Relaxed structures from a DFT study of an ordered monolayer of the sulfonic acid C8H18O3S (R-SO3H → RSO3* + ½ H2, R = octyl) on bare W(110)

They can include metastable forms, forms that only their symmetry keeps from distorting, and reference structures, such as a clean host or a free molecule. Many lattices were held, and may come from another functional. Learned potentials proposed many of the starting structures, and made any amorphous part.

A slab (8 C, 17 H, 3 O, 1 S and 12 W atoms), relaxed in rev-vdW-DF2 with the first 6 atoms held:
41
Lattice="0.9126 5.1624 0 -3.6504 2.5812 0 0 0 36" pbc="T T F"
W -1.825 1.291 1
W -2.738 3.872 1
W 0 3.872 1
W 0 0 3.235
W -0.913 2.581 3.235
W -1.825 5.162 3.235
W -1.825 1.29 5.49
W -2.735 3.873 5.48
W 0 3.87 5.478
W -3.642 2.576 7.667
W -0.917 2.575 7.695
W -1.82 5.172 7.698
O -0.079 0.071 9.921
O -1.074 2.326 9.896
O -1.624 5.401 9.926
S -1.25 0.898 10.293
C -1.278 0.961 12.076
H -0.023 2.707 12.154
H -1.326 6.607 12.322
H -2.802 3.779 12.423
H -0.409 5.074 12.413
C -0.093 1.727 12.66
C -0.254 1.916 14.171
H -2.71 6.297 14.281
H -1.226 2.408 14.371
H -0.311 0.929 14.672
H -1.815 4.821 14.663
C -2.79 5.326 14.81
C -3.018 5.585 16.3
H -2.734 2.223 16.405
H -0.345 3.506 16.434
H -3.105 4.618 16.832
H -0.946 5.918 16.845
C -1.923 6.428 16.954
C -2.181 6.723 18.433
H -1.879 3.371 18.545
H 0.493 4.651 18.535
H -1.023 1.896 19.039
H -2.282 5.77 18.985
C -1.998 2.411 19.074
H -2.22 2.635 20.129

A slab (8 C, 17 H, 3 O, 1 S and 12 W atoms), relaxed in rev-vdW-DF2 with the first 6 atoms held:
41
Lattice="0.9126 5.1624 0 -3.6504 2.5812 0 0 0 36" pbc="T T F"
W -1.825 1.291 1
W -2.738 3.872 1
W 0 3.872 1
W 0 0 3.235
W -0.913 2.581 3.235
W -1.825 5.162 3.235
W -2.739 3.872 5.492
W 0.001 3.874 5.479
W -0.915 6.451 5.479
W -3.643 2.587 7.698
W -0.921 2.588 7.666
W -1.829 5.153 7.698
O -0.832 2.52 9.891
O -3.498 2.844 9.922
O -2.026 4.924 9.929
S -3.319 4.277 10.294
C 0.295 1.697 12.075
H -0.244 3.787 12.121
H -0.676 1.237 12.325
H -2.554 3.596 12.403
H -2.199 6.058 12.491
C 0.427 3.099 12.667
C 0.093 3.093 14.16
H -0.931 2.692 14.3
H -0.48 5.177 14.278
H -2.888 4.971 14.693
H -2.444 7.452 14.715
C 0.178 4.469 14.82
C -0.214 4.445 16.298
H -1.688 1.37 16.428
H -1.244 4.045 16.392
H 0.434 3.728 16.838
H -0.018 1.041 16.901
C -0.139 5.811 16.979
C -0.562 5.784 18.448
H -1.599 5.404 18.52
H -2.005 2.733 18.6
H 0.064 5.055 18.995
C -1.379 1.99 19.121
H -0.342 2.366 19.105
H -1.704 1.952 20.172

A slab (8 C, 17 H, 3 O, 1 S and 12 W atoms), relaxed in rev-vdW-DF2 with the first 6 atoms held:
41
Lattice="0.9126 5.1624 0 -3.6504 2.5812 0 0 0 36" pbc="T T F"
W -1.825 1.291 1
W -2.738 3.872 1
W 0 3.872 1
W 0 0 3.235
W -0.913 2.581 3.235
W -1.825 5.162 3.235
W -1.823 1.291 5.478
W -2.738 3.869 5.48
W 0.001 3.872 5.49
W -0.908 2.591 7.694
W -1.817 5.156 7.669
W 0.907 5.156 7.699
O -0.723 2.83 9.898
O 0.765 4.898 9.927
O -1.922 5.214 9.91
S 0.566 3.465 10.298
C 0.539 3.457 12.094
H -0.231 1.44 12.156
H 0.242 4.474 12.396
H -2.062 5.88 12.388
H -1.437 2.693 12.46
C -0.394 2.4 12.677
C -0.179 2.239 14.185
H -0.397 5.559 14.335
H -2.827 4.385 14.369
H -2.238 1.849 14.727
H -0.168 3.234 14.673
C -1.245 1.372 14.856
C -0.985 1.129 16.343
H -0.002 0.633 16.465
H -1.26 4.488 16.48
H -0.895 2.102 16.864
H -2.133 5.958 16.92
C -1.153 5.45 17.02
C -0.875 5.168 18.498
H -2.086 3.358 18.643
H 0.101 4.656 18.591
H -0.765 6.125 19.04
H -2.941 4.839 19.123
C -1.965 4.326 19.159
H -1.735 4.117 20.215

A slab (16 C, 34 H, 6 O, 2 S and 28 W atoms), relaxed in rev-vdW-DF2 with the first 14 atoms held:
86
Lattice="-9.1259 2.5812 0 -0.9126 -5.1624 0 0 0 36" pbc="T T F"
W -2.738 -3.872 1
W -9.126 -1.291 1
W -6.388 -1.291 1
W -3.65 -1.291 1
W -0.913 -1.291 1
W -7.301 1.291 1
W -4.563 1.291 1
W -7.301 -2.581 3.235
W -4.563 -2.581 3.235
W -1.825 -2.581 3.235
W -8.213 0 3.235
W -5.476 0 3.235
W -2.738 0 3.235
W 0 0 3.235
W -2.729 -3.883 5.49
W -9.125 -1.289 5.496
W -6.397 -1.28 5.486
W -3.65 -1.289 5.482
W -0.916 -1.291 5.488
W -7.301 1.289 5.487
W -4.564 1.288 5.481
W -4.564 -2.583 7.596
W -7.274 -2.583 7.692
W -1.855 -2.578 7.699
W -8.235 0.015 7.694
W -5.473 -0.022 7.712
W -2.743 0.018 7.714
W -9.101 2.571 7.689
O -0.991 -5.059 9.907
O -2.048 -2.812 9.942
O -7.121 -2.366 9.885
O -5.64 -0.329 9.967
O -8.111 -0.092 9.979
O -2.555 0.276 9.96
S -2.168 -4.25 10.323
S -6.95 -0.947 10.327
H -5.86 -2.966 11.824
C -2.104 -4.253 12.104
C -6.937 -1.114 12.107
H -0.429 -1.108 12.073
H -1.202 -3.665 12.339
H -7.966 -1.435 12.346
H -2.986 -3.687 12.446
H -6.769 -0.109 12.526
C -5.914 -2.158 12.575
H -4.91 -1.699 12.623
H -2.112 -0.982 12.611
C -1.119 -0.501 12.687
H -4.352 0.54 13.561
H -7.335 -3.173 13.841
C -6.307 -2.764 13.924
C -0.636 -0.47 14.139
H -9.003 0.09 14.129
H -9.684 -2.556 14.178
C -5.369 -3.881 14.379
H -4.355 -3.468 14.549
H -6.357 -1.979 14.703
H -1.517 -2.344 14.776
C -0.522 -1.856 14.768
H -1.31 0.16 14.75
H -3.875 -1.273 15.285
H -5.954 0.167 15.468
C -4.939 0.576 15.647
H -8.256 -1.251 16.147
C -4.016 -0.549 16.112
C -9.078 0.749 16.186
H -8.096 1.261 16.175
H -3.011 -0.137 16.327
H -5.054 1.316 16.462
H -0.769 -3.74 16.802
H -0.605 -1.216 16.834
C -8.916 -0.641 16.798
H -3.404 -3.119 16.995
H -5.532 -1.7 17.128
C -4.532 -1.285 17.349
C -3.597 -2.402 17.812
H -2.623 -1.996 18.131
H -7.529 -2.647 18.18
C -8.346 -0.624 18.216
H -4.68 -0.559 18.17
H -7.369 -0.107 18.208
H -4.02 -2.963 18.66
C -8.187 -2.023 18.808
H -9.16 -2.538 18.875
H -9.005 -0.019 18.866
H -7.754 -1.992 19.82

A slab (16 C, 34 H, 6 O, 2 S and 28 W atoms), relaxed in rev-vdW-DF2 with the first 14 atoms held:
86
Lattice="4.563 10.3248 0 -3.6504 2.5812 0 0 0 36" pbc="T T F"
W -1.825 1.291 1
W -2.738 3.872 1
W 0 3.872 1
W -0.913 6.453 1
W 1.825 6.453 1
W 0.913 9.034 1
W 3.65 9.034 1
W 0 0 3.235
W -0.913 2.581 3.235
W -1.825 5.162 3.235
W 0.913 5.162 3.235
W 0 7.744 3.235
W 2.738 7.744 3.235
W 1.825 10.325 3.235
W -2.739 3.871 5.502
W 0.002 3.872 5.489
W -0.912 6.45 5.483
W 1.827 6.451 5.499
W 0.917 9.039 5.489
W 3.649 9.036 5.453
W 2.737 11.612 5.493
W 1.827 10.326 7.611
W -0.901 2.575 7.681
W -1.833 5.153 7.704
W 0.919 5.174 7.705
W 0.009 7.736 7.669
W 2.748 7.761 7.716
W 4.548 10.312 7.724
O -0.986 2.651 9.911
O -3.439 2.819 9.949
O -1.977 4.903 9.933
O 2.599 7.471 9.919
O -0.065 7.795 9.871
O 1.136 5.395 9.979
S -2.151 3.473 10.318
S 2.434 6.039 10.309
H 1.07 8.929 11.877
C -2.138 3.463 12.103
C 2.587 6.074 12.085
H 0.003 3.733 12.17
H 0.182 10.413 12.221
H 0.576 1.374 12.416
H -2.196 2.395 12.376
H -0.918 5.214 12.412
H -1.096 7.598 12.399
H 1.693 6.587 12.477
C 0.245 9.343 12.485
C -0.894 4.14 12.672
H 2.69 9.471 13.726
C 0.561 9.177 13.972
H 1.802 10.94 14.149
C -0.788 3.954 14.187
H 0.621 8.098 14.221
H 1.351 4.242 14.257
H -0.76 2.872 14.424
C 1.873 9.856 14.368
H 0.416 5.715 14.549
H -0.266 9.582 14.587
H -1.697 4.35 14.683
C 0.451 4.63 14.774
H 4.371 9.955 15.593
C 2.239 9.657 15.839
H -1.083 1.094 16.032
H 2.307 8.572 16.055
C 3.552 10.332 16.238
C 0.622 4.431 16.279
H -0.887 7.319 16.27
H 0.663 3.347 16.5
H 1.42 10.04 16.477
H 1.826 6.195 16.617
H -0.27 4.818 16.81
C 1.879 5.108 16.826
H -2.147 2.727 17.451
C 3.927 10.121 17.706
H 0.354 11.617 17.906
H 0.59 1.58 17.972
C -2.978 3.068 18.09
C 2.102 4.894 18.323
H 0.604 7.837 18.302
H 3.107 10.491 18.349
H -1.475 6.391 18.528
H -0.371 9.276 18.682
C -0.296 8.186 18.837
H 1.215 5.25 18.879
H -2.701 2.868 19.137
H -0.139 8.011 19.912

A slab (16 C, 34 H, 6 O, 2 S and 28 W atoms), relaxed in rev-vdW-DF2 with the first 14 atoms held:
86
Lattice="0 7.7436 0 -6.3882 2.5812 0 0 0 36" pbc="T T F"
W -1.825 1.291 1
W -5.476 3.872 1
W -2.738 3.872 1
W 0 3.872 1
W -3.65 6.453 1
W -0.913 6.453 1
W -4.563 9.034 1
W 0 0 3.235
W -3.65 2.581 3.235
W -0.913 2.581 3.235
W -4.563 5.162 3.235
W -1.825 5.162 3.235
W -5.476 7.744 3.235
W -2.738 7.744 3.235
W -1.827 1.283 5.505
W -5.477 3.874 5.484
W -2.728 3.864 5.478
W -0.009 3.882 5.471
W -3.65 6.45 5.486
W -0.912 6.458 5.51
W -4.562 9.035 5.494
W -4.563 5.162 7.617
W -3.681 2.627 7.688
W -0.9 2.562 7.676
W -1.84 5.188 7.696
W -5.45 7.693 7.685
W -2.738 7.777 7.72
W -6.383 10.293 7.716
O -1.083 2.403 9.823
O -1.656 5.386 9.911
O -5.586 7.635 9.941
O -3.536 2.665 9.987
O -0.064 7.351 9.973
O -2.611 8.137 9.981
S -2.364 1.821 10.328
S -0.333 5.931 10.333
H -0.095 1.062 11.934
H -0.134 2.808 11.963
C -2.085 1.896 12.106
C -0.428 5.866 12.124
H -0.908 4.898 12.344
C -0.588 1.917 12.427
H -2.597 2.812 12.448
H -1.128 6.67 12.412
H -4.794 7.784 12.372
H -2.598 8.767 12.536
H -4.998 9.537 12.502
C -5.451 8.571 12.787
H -4.673 3.735 13.647
H -4.773 5.493 13.727
C -0.29 1.907 13.926
C -5.172 4.566 14.184
C -5.513 8.444 14.314
H -0.705 0.995 14.398
H -0.795 2.761 14.422
H -3.496 7.698 14.495
H -3.633 1.711 14.639
H -6.004 7.49 14.589
H -6.146 9.249 14.736
C -4.117 8.505 14.937
H -2.779 3.775 15.344
H -2.891 5.536 15.427
C -4.787 4.517 15.661
C -3.277 4.604 15.886
H -5.174 3.583 16.114
H -5.286 5.343 16.203
H -2.03 7.649 16.525
C -4.061 8.389 16.46
H -2.16 1.663 16.616
H -4.524 7.438 16.785
H -4.666 9.195 16.919
C -2.623 8.468 16.979
H -0.854 3.784 17.066
H -0.945 5.558 17.122
C -2.871 4.558 17.359
C -1.358 4.633 17.558
H -3.263 3.631 17.816
H -3.361 5.39 17.896
H -0.431 7.666 18.536
C -2.486 8.403 18.499
H -0.569 1.694 18.63
H -1.082 4.612 18.625
H -2.938 7.465 18.87
C -1.03 0.748 18.959
H -3.072 1.479 18.955
H -0.943 0.695 20.054

A slab (8 C, 17 H, 3 O, 1 S and 16 W atoms), relaxed in rev-vdW-DF2 with the first 8 atoms held:
45
Lattice="-5.4756 0 0 -0.9126 -5.1624 0 0 0 36" pbc="T T F"
W -5.476 -3.872 1
W -2.738 -3.872 1
W -3.65 -1.291 1
W -0.913 -1.291 1
W -4.563 -2.581 3.235
W -1.825 -2.581 3.235
W -2.738 0 3.235
W 0 0 3.235
W -5.473 -3.868 5.485
W -2.728 -3.884 5.485
W -3.65 -1.287 5.494
W -0.923 -1.283 5.491
W -4.551 -2.59 7.602
W -3.686 -5.134 7.713
W -1.812 -2.58 7.699
W -5.476 -0.022 7.718
O -1.645 -2.353 9.905
O -0.154 -0.321 9.918
O -2.62 -0.082 10.037
S -1.448 -0.936 10.344
H -5.681 -2.955 11.795
H -4.628 -1.566 12.087
C -1.262 -1.102 12.113
C -5.568 -2.046 12.413
H -2.222 -1.504 12.477
H -1.12 -0.085 12.515
H -4.677 -4.404 13.457
H -3.447 -3.182 13.797
C -5.486 -2.449 13.886
C -4.444 -3.545 14.119
H -0.999 -2.819 14.223
H -5.259 -1.57 14.519
H -2.73 -0.851 15.129
H -2.364 -4.834 15.449
C -4.369 -4.023 15.57
C -3.37 -5.16 15.783
H -5.374 -4.356 15.897
H -4.104 -3.173 16.228
H -1.651 -2.492 16.81
H -0.365 -1.311 17.138
C -2.379 -0.478 17.233
C -1.383 -1.62 17.43
H -3.385 -0.799 17.563
H -3.016 -4.789 17.883
H -1.344 -1.952 18.479

A slab (8 C, 17 H, 3 O, 1 S and 16 W atoms), relaxed in rev-vdW-DF2 with the first 8 atoms held:
45
Lattice="5.4756 0 0 -1.8252 5.1624 0 0 0 36" pbc="T T F"
W 0.913 1.291 1
W 3.65 1.291 1
W 0 3.872 1
W 2.738 3.872 1
W 0 0 3.235
W 2.738 0 3.235
W -0.913 2.581 3.235
W 1.825 2.581 3.235
W 0.924 1.282 5.469
W 3.649 1.291 5.498
W 0 3.873 5.498
W 2.726 3.881 5.489
W -0.893 2.57 7.594
W 2.701 0.025 7.726
W 1.837 2.591 7.708
W 3.644 5.153 7.71
O 2.046 2.828 9.915
O 3.474 4.904 9.939
O 1.003 5.076 9.996
S 2.192 4.254 10.339
H 3.96 2.779 11.719
C 2.301 4.116 12.114
H 1.451 3.476 12.397
C 3.648 3.493 12.504
H -1.057 4.284 12.523
H 2.15 5.124 12.534
H -0.096 1.617 13.405
H 2.856 1.924 13.756
C 3.588 2.751 13.84
C -0.527 2.188 14.253
H 0.175 3.025 14.437
H 3.205 3.417 14.637
H 1.211 0.171 15.038
H 4.19 0.456 15.301
C 4.892 1.292 15.489
C 0.78 0.73 15.893
H 1.479 1.565 16.09
H 4.463 1.86 16.338
H 0.72 3.863 16.663
H 3.672 4.149 16.924
C -1.098 4.98 17.119
C 0.271 4.419 17.503
H 2.794 0.066 17.773
H 0.303 0.379 17.972
H 0.206 3.733 18.362

A slab (8 C, 17 H, 3 O, 1 S and 16 W atoms), relaxed in rev-vdW-DF2 with the first 8 atoms held:
45
Lattice="-5.4756 0 0 -0.9126 -5.1624 0 0 0 36" pbc="T T F"
W -5.476 -3.872 1
W -2.738 -3.872 1
W -3.65 -1.291 1
W -0.913 -1.291 1
W -4.563 -2.581 3.235
W -1.825 -2.581 3.235
W -2.738 0 3.235
W 0 0 3.235
W -5.475 -3.873 5.492
W -2.739 -3.872 5.474
W -3.637 -1.298 5.49
W -0.926 -1.282 5.492
W -4.568 -2.582 7.607
W -5.461 -0.002 7.606
W -3.661 -5.158 7.769
W -1.817 -2.586 7.761
O -1.82 -2.445 9.896
O -2.648 -0.118 9.887
H -4.444 -2.306 10.573
S -2.331 -1.316 10.761
C -3.879 -1.888 11.431
H -4.411 -0.988 11.778
O -1.429 -0.971 11.83
H -5.57 -3.911 12.235
H -3.052 -3.752 12.173
C -3.667 -2.915 12.543
C -5.011 -3.432 13.064
H -5.633 -2.577 13.383
H -3.105 -2.439 13.367
H -0.41 -0.169 13.919
H -3.343 -0.122 13.913
C -4.864 -4.414 14.227
C -6.222 -4.885 14.751
H -4.294 -3.932 15.046
H -1.33 -4.003 15.081
H -1.642 -1.681 15.494
H -4.615 -1.597 15.592
C -5.226 -0.726 15.901
C -1.128 -1.211 16.355
H -1.747 -0.336 16.633
H -4.693 -0.27 16.759
H -5.917 -3.065 17.276
C -1.07 -2.194 17.523
H -2.072 -2.568 17.79
H -0.639 -1.718 18.419
